Relaxed structures from a DFT study of these cases:
- the reaction Al* + PMe3(g) → Al(PMe3)* at a top Al atom (originally bonded to 5 F) on amorphous AlF3
- the reaction Al(PMe3)* + 3 F* → Al vacancy + AlF3(PMe3)(g) at a top Al atom (originally bonded to 5 F) on amorphous AlF3
- the reaction Al* + 3 F* → Al vacancy + AlF3(g) at a top Al atom (originally bonded to 5 F) on amorphous AlF3
- the reaction Al* + 3 F* + PMe3(g) → Al vacancy + AlF3(PMe3)(g) at a top Al atom (originally bonded to 5 F) on amorphous AlF3
- a top Al atom (originally bonded to 5 F) carrying 1 PMe3 on amorphous AlF3

They can include metastable forms and reference structures, such as a clean host or a free molecule. Learned potentials proposed many of the starting structures, and made any amorphous part.

A slab (Al26C3F78H9P), relaxed in r2SCAN+rVV10 with the first 46 atoms held:
117
Lattice="11.8 0 0 0 11.8 0 0 0 30" pbc="T T F"
F 4.232 4.825 6
F 7.532 1.779 6.13
F 10.342 5.325 6.443
F 2.016 9.974 6.829
F 7.903 9.888 6.899
Al 4.697 4.267 7.444
F 6.122 3.341 7.53
Al 11.364 5.458 7.707
F 3.71 11.646 7.723
Al 7.35 1.844 7.753
F 1.009 4.67 7.779
F 11.747 7.155 7.963
F 8.115 0.281 8.149
F 3.412 3.431 8.271
Al 2.283 10.611 8.316
F 5.844 1.202 8.478
F 8.47 3.032 8.482
Al 7.776 10.323 8.475
F 5.192 5.487 8.572
F 8.336 5.902 8.649
F 10.634 9.55 8.709
F 6.002 10.549 8.81
F 1.229 0.101 8.916
F 10.462 4.67 9.047
F 7.917 8.578 9.028
F 1.334 9.37 9.172
Al 4.735 11.797 9.189
F 10.519 0.716 9.45
Al 11.653 8.364 9.37
F 3.644 1.397 9.634
Al 8.75 4.389 9.651
F 3.485 10.546 9.693
F 10.215 7.314 9.765
F 1.349 2.265 10.023
F 6.98 4.283 10.031
F 1.316 7.132 9.981
Al 8.42 7.184 9.966
Al 3.026 3.008 10.056
Al 0.193 0.911 10.197
F 8.186 10.702 10.195
F 4.612 3.821 10.345
F 2.213 4.594 10.252
F 6.625 6.798 10.317
F 7.722 1.379 10.414
Al 5.566 5.362 10.387
F 4.015 6.357 10.532
F 5.316 0.186 10.877
F 8.834 5.683 10.902
F 9.315 3.318 10.956
Al 2.292 6.215 11.126
F 11.504 9.004 11.097
F 0.577 11.405 11.335
Al 8.418 0.199 11.382
F 11.216 1.854 11.52
F 8.613 8.191 11.456
F 3.243 2.483 11.798
F 9.939 11.136 11.806
F 0.738 5.864 11.936
F 5.213 9.758 12.042
F 5.87 5.05 12.167
F 2.467 7.54 12.337
F 3.086 5.122 12.43
Al 11.426 10.205 12.411
Al 10.031 2.789 12.531
F 7.087 11.558 12.48
F 3.409 11.704 12.529
F 8.939 1.402 12.601
F 11.092 4.187 12.552
Al 5.261 11.47 12.591
F 5.301 7.316 12.656
F 10.212 6.701 12.816
F 1.351 1.82 13.063
F 7.695 6.546 13.054
F 1.105 9.47 13.115
Al 8.88 7.932 13.23
Al 3.148 1.537 13.317
F 10.182 9.233 13.281
F 4.965 1.292 13.429
Al 11.552 5.686 13.408
F 7.321 8.986 13.421
F 8.876 3.779 13.526
Al 5.502 8.838 13.594
Al 6.127 6.042 13.679
F 11.63 11.452 13.781
F 10.899 2.139 13.998
Al 2.035 8.178 14.049
F 3.75 8.824 14.001
Al 2.973 4.909 14.118
F 0.495 7.144 14.082
F 1.208 4.701 14.201
F 5.463 10.586 14.183
F 3.228 3.153 14.272
F 4.72 5.151 14.406
Al 0.507 1.112 14.477
F 2.379 0.717 14.719
F 2.79 6.54 14.713
F 7.135 5.026 14.812
F 10.517 5.157 14.801
F 5.912 7.492 14.832
F 9.004 7.63 14.897
Al 8.84 4.533 15.183
F 1.731 8.825 15.557
F 8.837 3.102 16.023
F 0.314 1.339 16.094
H 10.59 7.54 16.643
H 7.661 7.871 16.807
P 8.939 5.888 17.217
H 11.329 6.103 17.369
C 10.491 6.798 17.433
H 6.647 6.587 17.481
C 7.616 7.08 17.551
H 10.509 7.289 18.407
H 9.69 4.015 18.53
H 7.943 4.193 18.612
C 8.884 4.742 18.627
H 7.735 7.498 18.553
H 8.98 5.282 19.571

A slab (Al26C3F78H9P), relaxed in r2SCAN+rVV10 with the first 46 atoms held:
117
Lattice="11.8 0 0 0 11.8 0 0 0 30" pbc="T T F"
F 4.232 4.825 6
F 7.532 1.779 6.13
F 10.342 5.325 6.443
F 2.016 9.974 6.829
F 7.903 9.888 6.899
Al 4.697 4.267 7.444
F 6.122 3.341 7.53
Al 11.364 5.458 7.707
F 3.71 11.646 7.723
Al 7.35 1.844 7.753
F 1.009 4.67 7.779
F 11.747 7.155 7.963
F 8.115 0.281 8.149
F 3.412 3.431 8.271
Al 2.283 10.611 8.316
F 5.844 1.202 8.478
F 8.47 3.032 8.482
Al 7.776 10.323 8.475
F 5.192 5.487 8.572
F 8.336 5.902 8.649
F 10.634 9.55 8.709
F 6.002 10.549 8.81
F 1.229 0.101 8.916
F 10.462 4.67 9.047
F 7.917 8.578 9.028
F 1.334 9.37 9.172
Al 4.735 11.797 9.189
F 10.519 0.716 9.45
Al 11.653 8.364 9.37
F 3.644 1.397 9.634
Al 8.75 4.389 9.651
F 3.485 10.546 9.693
F 10.215 7.314 9.765
F 1.349 2.265 10.023
F 6.98 4.283 10.031
F 1.316 7.132 9.981
Al 8.42 7.184 9.966
Al 3.026 3.008 10.056
Al 0.193 0.911 10.197
F 8.186 10.702 10.195
F 4.612 3.821 10.345
F 2.213 4.594 10.252
F 6.625 6.798 10.317
F 7.722 1.379 10.414
Al 5.566 5.362 10.387
F 4.015 6.357 10.532
F 5.316 0.186 10.877
F 8.834 5.683 10.901
F 9.315 3.319 10.959
Al 2.292 6.215 11.126
F 11.503 9.003 11.097
F 0.578 11.405 11.334
Al 8.419 0.199 11.382
F 11.216 1.854 11.521
F 8.613 8.191 11.456
F 3.243 2.483 11.798
F 9.94 11.136 11.806
F 0.738 5.864 11.938
F 5.215 9.758 12.041
F 5.87 5.05 12.167
F 2.467 7.539 12.336
F 3.085 5.121 12.429
Al 11.426 10.204 12.41
Al 10.032 2.789 12.533
F 7.088 11.559 12.48
F 3.411 11.703 12.53
F 8.94 1.402 12.602
F 11.092 4.188 12.555
Al 5.263 11.47 12.591
F 5.303 7.316 12.654
F 10.214 6.702 12.815
F 1.353 1.814 13.062
F 7.697 6.545 13.055
F 1.106 9.469 13.114
Al 8.88 7.931 13.229
Al 3.15 1.536 13.318
F 10.183 9.233 13.281
F 4.967 1.291 13.43
Al 11.553 5.688 13.41
F 7.323 8.985 13.423
F 8.877 3.779 13.531
Al 5.504 8.837 13.593
Al 6.127 6.042 13.679
F 11.631 11.449 13.779
F 10.902 2.138 13.999
Al 2.037 8.178 14.048
F 3.752 8.824 13.999
Al 2.973 4.909 14.117
F 0.496 7.146 14.083
F 1.208 4.701 14.202
F 5.463 10.586 14.183
F 3.228 3.153 14.271
F 4.72 5.152 14.405
Al 0.509 1.108 14.476
F 2.383 0.715 14.719
F 2.789 6.54 14.712
F 7.133 5.024 14.812
F 10.516 5.164 14.804
F 5.912 7.491 14.832
F 9.007 7.628 14.896
Al 8.841 4.54 15.185
F 1.739 8.829 15.554
F 8.848 3.113 16.032
F 0.313 1.323 16.094
H 10.586 7.546 16.658
H 7.697 7.915 16.815
P 8.927 5.901 17.218
H 11.32 6.11 17.388
H 6.64 6.64 17.436
C 10.482 6.804 17.447
C 7.617 7.111 17.542
H 10.495 7.294 18.422
H 9.628 4.005 18.525
H 7.888 4.242 18.628
C 8.848 4.758 18.631
H 7.718 7.507 18.553
H 8.972 5.295 19.573
